Relaxed point defects in ZnB2O4 (C2/c)

Each is one defect in a periodic cell, named by the atoms that it adds and removes. Nearby atoms may have rearranged, and its site needn't be the most stable one. Unless it was free, the lattice is the bulk crystal's, which may come from another functional.

La in place of one Zn atom (B32LaO64Zn15, charge +1), loosely relaxed in r2SCAN:
112
Lattice="-2.5797 5.7376 8.4078 2.5797 5.7376 -8.4078 -7.9579 5.7376 -4.3782" pbc="T T T"
B -4.127 10.839 -11.163
B -3.307 9.253 -10.13
B -4.752 12.067 -9.054
O -3.278 9.092 -8.701
O -5.395 10.965 -8.383
O -0.747 8.141 -8.294
B -3.945 7.977 -8.065
Zn -6.967 13.3 -7.568
Zn -2.367 10.447 -7.401
B -5.418 10.829 -6.956
B -0.761 7.959 -6.87
O -3.951 8.075 -6.638
O -6.004 9.463 -6.585
O 0.663 5.231 -6.512
O -1.344 6.616 -6.464
O 0.582 7.672 -6.256
O -4.071 10.511 -6.312
O -6.057 11.934 -6.287
O -1.388 9.057 -6.203
B -4.655 9.139 -6.004
B 0.022 6.333 -5.84
Zn -3.02 6.731 -5.358
Zn -7.635 9.614 -5.401
Zn 1.611 3.885 -5.259
B -6.088 6.304 -4.861
B -6.07 12.121 -4.87
B -1.322 9.231 -4.792
O -4.716 8.947 -4.605
O -1.77 10.627 -4.508
O -6.616 13.459 -4.457
O 0.02 6.212 -4.407
O -6.662 7.631 -4.405
O -1.981 4.851 -4.339
O -4.676 12.45 -4.288
O -0.062 3.77 -4.171
O -4.714 6.58 -4.23
O -6.651 10.987 -4.163
O -2.092 8.198 -4.072
O 0.021 9.467 -4.128
B -5.258 13.776 -3.855
B -5.313 7.902 -3.839
B -0.606 5.104 -3.73
Zn -3.663 4.738 -3.248
La -3.668 10.451 -3.236
B -6.796 10.873 -2.723
B -1.998 7.905 -2.649
O -5.22 8.194 -2.416
O -7.334 9.462 -2.358
O -5.25 13.889 -2.421
O -0.592 5.206 -2.295
O -2.596 6.582 -2.26
O -0.663 10.993 -2.326
O -7.252 15.243 -2.315
O -2.636 12.454 -2.201
O -5.333 4.848 -2.146
O -7.332 6.21 -2.079
O -0.648 7.633 -2.086
O -7.447 11.985 -2.11
O -0.695 1.988 -2.034
O -2.709 3.402 -1.978
O -5.541 10.622 -1.98
O -2.595 8.949 -1.883
B -5.989 9.228 -1.695
B -1.224 6.306 -1.628
Zn -8.923 9.645 -1.228
Zn -4.287 6.744 -1.131
Zn 0.327 9.624 -1.088
Zn -4.317 12.697 -1.092
B -7.372 12.121 -0.678
B -2.704 3.534 -0.545
B -2.654 9.144 -0.484
O -5.922 9.053 -0.284
O -1.241 6.223 -0.197
O -7.893 7.667 -0.23
O -3.24 10.516 -0.174
O -1.255 11.939 -0.202
O -7.893 13.466 -0.249
O -3.28 4.865 -0.115
O -5.981 12.387 -0.095
O -5.964 6.612 -0.025
O -7.974 11.006 0.004
O -1.355 3.796 0.066
O -1.307 9.469 0.098
O -3.358 8.081 0.152
B -6.549 7.955 0.382
B -1.906 5.138 0.49
B -1.892 10.833 0.469
Zn -4.941 10.45 0.918
Zn -9.552 13.379 0.88
Zn -0.339 7.641 1.027
Zn -0.344 1.823 1.082
B -7.985 10.874 1.429
B -3.366 7.983 1.578
O -6.564 8.137 1.806
O -1.917 5.27 1.915
O -8.539 9.53 1.853
O -3.907 6.655 2.014
O -6.613 10.598 2.036
O -8.651 11.958 2.116
O -1.995 7.734 2.168
O -4.032 9.097 2.215
B -7.187 9.268 2.464
B -2.516 6.387 2.595
Zn -5.571 6.956 3.011
B -4.008 9.256 3.643
O -7.187 9.137 3.896
O -2.443 6.25 4.027
O -9.3 10.942 4.217
O -4.643 8.153 4.34
B -3.093 5.139 4.643
B -4.635 8.042 5.774
B -3.823 6.389 6.789

La in place of one Zn atom (B32LaO64Zn15, charge -1), loosely relaxed in r2SCAN:
112
Lattice="-2.5797 5.7376 8.4078 2.5797 5.7376 -8.4078 -7.9579 5.7376 -4.3782" pbc="T T T"
B -4.078 10.897 -11.139
B -3.294 9.292 -10.111
Zn -6.304 9.636 -9.611
B -4.746 12.092 -9.023
O -3.342 9.156 -8.676
O -0.767 8.195 -8.265
O -5.393 10.999 -8.348
B -4.091 8.092 -8.021
Zn -6.968 13.283 -7.574
Zn -2.361 10.457 -7.384
B -5.403 10.892 -6.911
B -0.757 7.99 -6.85
O -4.008 8.191 -6.588
O 0.717 5.227 -6.529
O -5.963 9.574 -6.493
O -1.308 6.65 -6.443
O 0.603 7.69 -6.254
O -4.032 10.632 -6.29
O -1.408 9.078 -6.168
O -6.044 12 -6.245
B 0.047 6.338 -5.86
B -4.617 9.281 -5.891
Zn -3.037 6.704 -5.452
Zn -7.636 9.579 -5.412
Zn -7.51 15.377 -5.407
B -6.019 6.383 -4.849
B -6.092 12.142 -4.821
B -1.41 9.189 -4.742
O -4.63 9.115 -4.482
O -1.964 4.855 -4.39
O 0.058 6.19 -4.43
O -6.596 7.712 -4.426
O -1.887 10.547 -4.372
O -6.608 13.491 -4.41
O -4.656 6.672 -4.252
O -0.05 3.77 -4.226
O -6.644 5.28 -4.165
O -6.787 11.03 -4.175
O -4.709 12.426 -4.199
O -2.072 8.071 -4.102
O -0.038 9.439 -4.093
B -0.588 5.079 -3.773
B -5.243 8.004 -3.832
B -5.244 13.786 -3.8
Zn -8.266 7.585 -3.294
Zn -3.604 4.731 -3.24
La -3.632 10.595 -2.753
B -6.942 10.857 -2.754
B -1.974 7.799 -2.699
O -5.259 8.164 -2.389
O -7.505 9.369 -2.376
O -5.237 13.941 -2.379
O -0.576 5.145 -2.329
O -2.591 6.489 -2.288
O -0.575 10.985 -2.285
O -2.407 12.499 -2.266
O -7.21 15.314 -2.313
O -5.284 4.905 -2.123
O -7.314 6.25 -2.054
O -0.626 7.526 -2.121
O -5.757 10.51 -2.086
O -7.552 11.992 -2.091
O -0.571 2.071 -1.99
O -2.678 3.401 -1.985
O -2.496 8.824 -1.883
B -1.207 6.238 -1.653
B -6.111 9.169 -1.731
Zn -4.291 6.709 -1.149
Zn -4.428 12.58 -0.908
B -7.509 12.181 -0.651
B -2.716 3.531 -0.551
B -2.489 8.99 -0.47
O -5.978 9.061 -0.305
O -8.075 13.621 -0.271
O -1.255 6.198 -0.217
O -7.898 7.673 -0.189
O -2.985 10.312 -0.196
O -1.17 11.92 -0.192
O -3.303 4.878 -0.139
O -5.961 6.632 -0.01
O -8.087 11.038 0.013
O -6.275 12.511 0.006
O -1.375 3.801 0.056
O -3.294 7.977 0.144
O -1.112 9.324 0.128
B -6.538 7.968 0.412
B -1.934 5.129 0.473
B -1.785 10.779 0.461
Zn -4.895 10.663 0.566
Zn -0.378 7.616 1.035
B -7.971 10.881 1.442
B -3.399 7.957 1.575
O -6.527 8.132 1.833
O -1.977 5.248 1.902
O -8.505 9.528 1.86
O -3.98 6.616 2.021
O -6.592 10.606 2.003
O -8.611 11.98 2.131
O -2.053 7.678 2.19
O -4.037 9.095 2.154
B -7.132 9.276 2.468
B -2.593 6.354 2.592
Zn -5.624 6.838 3.085
Zn -1.062 3.901 3.174
B -4.002 9.26 3.569
O -7.155 9.137 3.91
O -2.544 6.2 4.022
O -4.604 8.169 4.313
B -3.158 5.088 4.678
Zn -1.64 7.593 5.238
B -4.558 8.072 5.753
B -3.724 6.415 6.789

La in place of one Zn atom (B32LaO64Zn15, atomic moments summing to 0.7 μB), loosely relaxed in r2SCAN:
112
Lattice="-2.5797 5.7376 8.4078 2.5797 5.7376 -8.4078 -7.9579 5.7376 -4.3782" pbc="T T T"
B -4.115 10.897 -11.144
B -3.317 9.305 -10.114
Zn -6.322 9.634 -9.618
B -4.762 12.087 -9.029
O -3.307 9.124 -8.685
O -5.404 10.987 -8.358
O -0.767 8.153 -8.299
B -3.991 8.021 -8.031
Zn -2.358 10.454 -7.381
B -0.775 7.959 -6.879
B -5.411 10.861 -6.924
O -3.966 8.139 -6.602
O 0.68 5.222 -6.53
O -1.35 6.597 -6.495
O -5.967 9.519 -6.528
O 0.566 7.662 -6.273
O -4.045 10.585 -6.3
O -6.06 11.964 -6.256
O -1.407 9.047 -6.187
B 0.024 6.323 -5.866
B -4.619 9.223 -5.926
Zn -3.024 6.745 -5.374
Zn -7.631 9.584 -5.41
Zn -7.565 15.374 -5.42
B -6.042 6.359 -4.844
B -1.373 9.201 -4.763
B -6.09 12.135 -4.835
O -4.648 9.059 -4.518
O -1.969 4.852 -4.365
O 0.028 6.204 -4.433
O -6.619 7.687 -4.411
O -1.836 10.569 -4.419
O -6.634 13.49 -4.433
O -0.047 3.777 -4.207
O -6.683 5.262 -4.169
O -4.681 6.64 -4.225
O -4.709 12.463 -4.243
O -2.065 8.11 -4.084
O -0.006 9.442 -4.112
O -6.72 11.009 -4.149
B -0.595 5.095 -3.754
B -5.269 7.977 -3.826
B -5.268 13.806 -3.835
Zn -3.623 4.741 -3.22
Zn 0.973 7.539 -3.19
La -3.646 10.596 -2.916
B -1.99 7.847 -2.669
B -6.883 10.856 -2.719
O -5.255 8.183 -2.387
O -7.447 9.394 -2.363
O -5.271 13.967 -2.416
O -0.579 5.174 -2.314
O -2.598 6.527 -2.268
O -0.576 10.989 -2.299
O -2.426 12.493 -2.263
O -7.246 15.309 -2.305
O -5.319 4.909 -2.119
O -7.34 6.252 -2.058
O -0.643 7.573 -2.095
O -7.506 11.99 -2.093
O -0.57 2.061 -2.007
O -2.671 3.398 -1.987
O -5.697 10.546 -1.975
O -2.554 8.883 -1.882
B -6.078 9.186 -1.69
B -1.217 6.266 -1.637
Zn -4.306 6.734 -1.146
Zn -4.382 12.72 -1.101
B -7.413 12.144 -0.656
B -2.706 3.523 -0.553
B -2.595 9.069 -0.479
O -5.96 9.048 -0.267
O -1.249 6.198 -0.204
O -7.907 7.672 -0.188
O -3.163 10.421 -0.182
O -1.211 11.93 -0.202
O -7.949 13.526 -0.25
O -3.292 4.858 -0.127
O -5.976 6.621 -0.006
O -8.016 11.024 0.019
O -6.084 12.426 -0.039
O -1.366 3.786 0.067
O -3.333 8.023 0.149
O -1.239 9.415 0.105
B -6.552 7.952 0.422
B -1.923 5.122 0.485
B -1.852 10.808 0.454
Zn -4.922 10.506 0.843
Zn -9.536 13.352 0.878
Zn -0.374 7.628 1.028
Zn -0.333 1.855 1.083
B -7.969 10.88 1.446
B -3.385 7.962 1.577
O -6.547 8.127 1.842
O -1.954 5.252 1.911
O -8.513 9.539 1.87
O -3.945 6.634 2.024
O -6.585 10.6 2.024
O -8.607 11.976 2.135
O -2.027 7.702 2.179
O -4.032 9.1 2.177
B -7.157 9.273 2.477
B -2.555 6.364 2.599
Zn -5.6 6.875 3.062
Zn -1.018 3.909 3.175
B -3.997 9.263 3.602
O -7.172 9.158 3.91
O -2.489 6.218 4.027
O -4.599 8.168 4.317
B -3.122 5.103 4.664
B -4.545 8.064 5.755
B -3.73 6.414 6.781
